Relaxed surfaces of Mo2ZnLi2O8 (R3)

Miller indices refer to the conventional cell with roughly a = 14.6 Å, c = 9.6 Å. A slab's termination, or an adsorbate's site, needn't be the most stable one. Unless it was free, the lattice is the bulk crystal's, which may come from another functional.

A (11-20) slab (6 Li, 6 Mo, 24 O and 3 Zn atoms), relaxed in r2SCAN+U with the first 23 atoms held:
39
Lattice="9.0086 0 0 3.411 8.9749 0 0 0 21.9741" pbc="T T F"
O 7.386 3.12 8.265
O 6.276 0.468 8.36
O 4.197 2.633 8.438
O 1.505 3.666 8.43
O 9.122 0.772 8.54
O 8.29 6.123 8.477
O 5.422 5.76 8.613
O 2.604 6.672 8.722
O 6.618 8.438 8.762
Li 4.549 0.823 9.097
Li 5.622 3.788 9.057
Mo 6.808 6.777 9.2
Zn 0.571 0.697 10.393
Mo 2.768 6.645 10.486
O 5.962 3.628 10.952
O 3.191 5.064 11.022
O 6.961 6.672 10.953
O 4.089 7.796 10.987
O 4.757 0.662 11.08
O 2.066 1.64 11.073
O 7.88 1.402 11.157
O 8.722 4.215 11.226
O 10.256 7.178 11.214
O 7.752 1.209 6.056
O 2.37 1.791 6.388
O 3.393 4.51 6.39
Mo 2.836 3.075 7.379
Zn 3.837 5.862 7.543
Mo 7.641 1.374 7.737
Zn 8.811 4.253 8.923
Li 6.473 0.136 10.654
Li 8.713 6.099 11.61
Mo 7.45 3.066 11.736
Li 4.383 3.93 11.944
Mo 3.416 1.156 12.141
Li 5.627 7.401 12.126
O 3.902 2.547 13.07
O 6.328 8.768 13.124
O 7.257 3.152 13.419

A (11-20) slab (6 Li, 6 Mo, 24 O and 3 Zn atoms), relaxed in r2SCAN+U with the first 7 atoms held:
39
Lattice="9.0086 0 0 3.411 8.9749 0 0 0 21.9741" pbc="T T F"
O 7.752 1.209 6.056
O 2.37 1.791 6.387
O 3.393 4.51 6.389
Mo 2.836 3.075 7.379
Zn 3.837 5.862 7.542
Mo 7.641 1.374 7.736
Zn 8.811 4.253 8.922
O 7.384 3.128 8.266
O 4.195 2.61 8.431
O 1.49 3.669 8.394
O 6.329 0.438 8.48
O 9.176 0.808 8.469
O 5.468 5.695 8.521
O 8.343 6.129 8.628
O 2.718 6.753 8.744
O 6.585 8.398 8.652
Li 4.496 0.814 8.913
Li 5.656 3.678 8.964
Mo 6.787 6.768 9.163
Zn 0.565 0.863 10.323
Li 6.429 0.221 10.497
Mo 2.766 6.778 10.522
O 4.699 0.691 10.898
O 5.893 3.676 10.907
O 8.692 4.331 10.916
O 6.828 6.688 10.938
O 4.034 7.952 11.031
O 7.839 1.475 11.093
O 2.024 1.731 11.092
O 10.189 7.31 11.086
O 3.197 5.252 11.206
Li 8.664 6.208 11.427
Mo 7.453 3.183 11.585
Mo 3.444 1.198 12.05
Li 4.382 4.025 11.972
Li 5.573 7.475 12.124
O 4.014 2.545 12.996
O 6.401 8.812 13.052
O 7.393 3.377 13.266

A (11-20) slab with H2O added as an adsorbate (2 H, 6 Li, 6 Mo, 25 O and 3 Zn atoms), relaxed in r2SCAN+U with the first 7 atoms held:
42
Lattice="9.0086 0 0 3.411 8.9749 0 0 0 21.9741" pbc="T T F"
O 7.752 1.209 6.056
O 2.37 1.791 6.387
O 3.393 4.51 6.389
Mo 2.836 3.075 7.379
Zn 3.837 5.862 7.542
Mo 7.641 1.374 7.736
Zn 8.811 4.253 8.922
O 7.384 3.13 8.262
O 4.195 2.605 8.426
O 1.494 3.687 8.392
O 6.325 0.452 8.49
O 9.16 0.832 8.522
O 5.464 5.689 8.532
O 8.344 6.124 8.628
O 6.584 8.396 8.64
O 2.742 6.838 8.695
Li 4.486 0.813 8.914
Li 5.649 3.687 8.926
Mo 6.787 6.769 9.16
Zn 0.526 0.819 10.389
Li 6.411 0.235 10.52
Mo 2.763 6.78 10.477
O 4.674 0.706 10.892
O 5.885 3.663 10.867
O 8.672 4.319 10.913
O 6.854 6.695 10.93
O 1.983 1.745 11.1
O 3.122 5.201 11.071
O 10.19 7.326 11.053
O 4.037 7.906 11.07
O 7.822 1.497 11.222
Li 8.682 6.225 11.357
Mo 7.416 3.222 11.601
Mo 3.415 1.216 12.04
Li 4.381 4.164 12.045
Li 5.613 7.281 12.303
O 3.992 2.577 12.974
O 6.383 8.832 13.05
O 7.271 3.595 13.279
O 5.335 5.516 13.328
H 6.094 4.895 13.458
H 4.896 5.538 14.183

A (11-20) slab with NH3 added as an adsorbate (3 H, 6 Li, 6 Mo, 1 N, 24 O and 3 Zn atoms), relaxed in r2SCAN+U with the first 7 atoms held:
43
Lattice="9.0086 0 0 3.411 8.9749 0 0 0 21.9741" pbc="T T F"
O 7.752 1.209 6.056
O 2.37 1.791 6.387
O 3.393 4.51 6.389
Mo 2.836 3.075 7.379
Zn 3.837 5.862 7.542
Mo 7.641 1.374 7.736
Zn 8.811 4.253 8.922
O 7.384 3.128 8.268
O 4.196 2.611 8.43
O 1.494 3.676 8.398
O 6.328 0.444 8.487
O 9.171 0.818 8.489
O 5.464 5.697 8.527
O 8.347 6.124 8.616
O 6.595 8.404 8.628
O 2.721 6.79 8.718
Li 4.494 0.819 8.915
Li 5.653 3.689 8.951
Mo 6.793 6.776 9.147
Zn 0.552 0.824 10.348
Li 6.423 0.225 10.504
Mo 2.763 6.772 10.498
O 4.691 0.706 10.905
O 5.898 3.669 10.895
O 8.689 4.324 10.919
O 6.856 6.712 10.917
O 4.037 7.919 11.044
O 7.838 1.482 11.145
O 2.001 1.721 11.108
O 3.15 5.215 11.135
O 10.192 7.32 11.074
Li 8.673 6.22 11.362
Mo 7.446 3.195 11.596
Li 4.4 4.099 11.986
Mo 3.431 1.201 12.054
Li 5.568 7.308 12.241
O 3.995 2.573 12.984
O 6.407 8.812 13.065
O 7.359 3.442 13.284
H 6.036 5.048 13.839
N 5.408 5.854 13.789
H 4.566 5.581 14.287
H 5.839 6.564 14.381

A (11-20) slab with NH3 added as an adsorbate (3 H, 6 Li, 6 Mo, 1 N, 24 O and 3 Zn atoms), relaxed in r2SCAN+U with the first 9 atoms held:
43
Lattice="9.0086 0 0 3.411 8.9749 0 0 0 21.9741" pbc="T T F"
O 7.257 3.152 6.056
O 3.902 2.547 6.405
O 6.328 8.768 6.351
Mo 3.416 1.156 7.334
Li 5.627 7.401 7.349
Li 4.383 3.93 7.531
Mo 7.45 3.066 7.739
Li 8.713 6.099 7.865
Li 6.473 0.136 8.821
O 7.876 1.377 8.264
O 3.18 5.087 8.305
O 4.736 0.664 8.417
O 2.049 1.664 8.381
O 8.715 4.224 8.356
O 10.217 7.181 8.37
O 4.075 7.792 8.422
O 5.934 3.577 8.497
O 6.92 6.63 8.464
Zn 0.583 0.705 8.999
Mo 2.785 6.635 8.964
Mo 6.877 6.702 10.243
Li 4.492 0.834 10.398
Zn 8.945 4.184 10.369
Li 5.694 3.701 10.46
O 6.352 0.389 10.735
O 2.75 6.6 10.722
O 8.411 6.011 10.778
O 6.695 8.333 10.802
O 9.217 0.666 10.878
O 5.532 5.692 10.888
O 7.485 3.055 11.038
O 1.566 3.628 11.049
O 4.276 2.601 11.059
Mo 7.66 1.287 11.503
Mo 2.941 3.174 12.094
Zn 4.047 6.251 12.148
H 5.056 8.554 12.573
O 3.516 4.631 12.98
N 4.486 7.921 13.138
O 7.654 1.012 13.187
O 2.477 1.929 13.166
H 3.651 8.464 13.371
H 4.988 7.777 14.008

A (11-20) slab (6 Li, 6 Mo, 24 O and 3 Zn atoms), relaxed in r2SCAN+U with the first 9 atoms held:
39
Lattice="9.0086 0 0 3.411 8.9749 0 0 0 21.9741" pbc="T T F"
O 7.257 3.152 6.056
O 3.902 2.547 6.405
O 6.328 8.768 6.351
Mo 3.416 1.156 7.334
Li 5.627 7.401 7.349
Li 4.383 3.93 7.531
Mo 7.45 3.066 7.739
Li 8.713 6.099 7.865
Li 6.473 0.136 8.821
O 7.889 1.381 8.26
O 8.722 4.222 8.348
O 3.193 5.133 8.278
O 10.215 7.205 8.314
O 4.738 0.664 8.414
O 2.053 1.661 8.387
O 4.065 7.834 8.399
O 5.926 3.57 8.492
O 6.907 6.597 8.456
Mo 2.78 6.68 8.918
Zn 0.59 0.744 9.079
Mo 6.889 6.662 10.233
Li 4.516 0.789 10.416
Li 5.7 3.603 10.444
Zn 8.954 4.142 10.369
O 6.359 0.35 10.718
O 8.44 5.991 10.737
O 2.734 6.66 10.694
O 6.72 8.293 10.748
O 9.224 0.649 10.94
O 5.541 5.625 10.887
O 7.478 3.029 10.971
O 4.255 2.539 11.119
O 1.553 3.557 11.096
Mo 7.641 1.274 11.517
Zn 3.921 5.811 11.873
Mo 2.891 3.033 12.164
O 3.444 4.511 13.078
O 7.515 1.124 13.195
O 2.429 1.795 13.216
